Relaxed structures: R-3m Ba3V2O8(0001) on R-3m Ba3As2O8(0001)

1 cell of Ba3V2O8(0001) on 1 of Ba3As2O8(0001), with [2-1-10] along [1-210]; the film is strained by +0.0% and +0.0% in the plane and +0.3% along its normal. The learned potential PET-MAD placed the film on the substrate, for up to three pairs of terminations. DFT then relaxed up to 6 Å on each side of the interface, with the rest of the substrate held and the rest of the film rigid, and the same atoms of each slab alone.

The interface (6 As, 18 Ba, 48 O and 6 V atoms), relaxed in r2SCAN+rVV10:
78
Lattice="5.7519 0 0 -2.8759 4.9813 0 0 0 53.76" pbc="T T F"
Ba -2.872 4.979 6.582
O 2.861 0.076 7.01
O 4.256 2.444 7.017
O 1.511 2.469 7.02
As 2.876 1.66 7.61
O 2.876 4.978 9.039
Ba 0.002 3.325 9.097
O 2.876 1.651 9.306
As 0 0 10.732
O 0 1.603 11.288
O -1.488 4.18 11.288
O 1.488 4.18 11.288
Ba 2.876 1.66 11.856
Ba 0 3.321 13.503
O 1.388 0.801 14.071
O 4.364 0.801 14.071
O 2.876 3.378 14.071
As 0 0 14.651
O 0 3.321 16.081
Ba 2.876 1.66 16.213
O 0 0 16.345
As 0 3.321 17.776
O -1.388 2.519 18.355
O 1.388 2.519 18.355
O 0 4.924 18.355
Ba 0 0 18.924
Ba 2.876 1.66 20.57
O -0.002 1.724 21.139
O -1.383 4.119 21.147
O 1.381 4.118 21.137
As 0.001 3.32 21.716
O 2.889 1.655 23.163
Ba 5.741 0.003 23.28
O 0.013 3.315 23.401
As 2.875 1.659 24.847
O 1.491 0.863 25.421
O 4.255 0.861 25.432
O 2.875 3.255 25.424
Ba -0.002 3.319 25.989
Ba 2.873 4.979 27.628
O 2.87 0.047 28.209
O 1.476 2.466 28.214
O 4.268 2.464 28.219
V 2.871 1.657 28.795
O 2.868 4.972 30.225
Ba -0.001 3.327 30.36
O 2.865 1.646 30.494
V 2.871 4.979 31.924
O -0.144 1.596 32.514
O 1.556 4.06 32.514
O -1.429 4.299 32.514
Ba 2.871 1.658 33.099
Ba -0.006 3.319 34.724
O 4.296 0.682 35.309
O 1.315 0.91 35.309
O 3.003 3.38 35.312
V 2.871 4.979 35.906
O -0.006 3.318 37.33
Ba 2.871 1.658 37.47
O 2.87 4.981 37.611
V -0.006 3.318 39.035
O -1.32 2.4 39.631
O 1.447 2.638 39.631
O -0.144 4.917 39.631
Ba 2.871 4.979 40.217
Ba 2.87 1.658 41.842
O 0.127 1.719 42.429
O -1.456 4.003 42.426
O 1.315 4.231 42.426
V -0.005 3.319 43.006
O 2.886 1.652 44.407
Ba 5.742 0.001 44.629
O -0.001 3.317 44.716
V 2.873 1.657 46.117
O 1.568 0.729 46.703
O 4.324 0.992 46.715
O 2.717 3.249 46.706
Ba -0.002 3.323 47.183

The strained slab of R-3m Ba3V2O8(0001) alone (9 Ba, 24 O and 6 V atoms), relaxed in r2SCAN+rVV10:
39
Lattice="5.7519 0 0 -2.8759 4.9813 0 0 0 33.6" pbc="T T F"
Ba 2.87 4.978 7.092
O 3.007 0.064 7.539
O 1.421 2.334 7.543
O 4.18 2.573 7.543
V 2.869 1.656 8.139
Ba -0.006 3.32 9.647
O 2.869 4.977 9.551
O 2.869 1.653 9.847
V 2.87 4.979 11.263
O -0.145 1.596 11.843
O 1.555 4.06 11.843
O -1.429 4.299 11.843
Ba 2.87 1.658 12.429
Ba -0.007 3.319 14.054
O 4.295 0.682 14.638
O 1.314 0.91 14.638
O 3.002 3.38 14.641
V 2.87 4.979 15.235
O -0.007 3.319 16.659
Ba 2.87 1.658 16.8
O 2.869 4.981 16.94
V -0.006 3.318 18.364
O -1.321 2.4 18.96
O 1.446 2.638 18.96
O -0.145 4.917 18.96
Ba 2.87 4.979 19.546
Ba 2.869 1.658 21.171
O 0.126 1.72 21.758
O -1.457 4.003 21.755
O 1.314 4.231 21.756
V -0.006 3.319 22.335
O 2.885 1.652 23.736
Ba 5.741 0.001 23.958
O -0.002 3.317 24.045
V 2.872 1.657 25.446
O 1.567 0.729 26.032
O 4.323 0.992 26.045
O 2.717 3.249 26.035
Ba -0.003 3.323 26.512
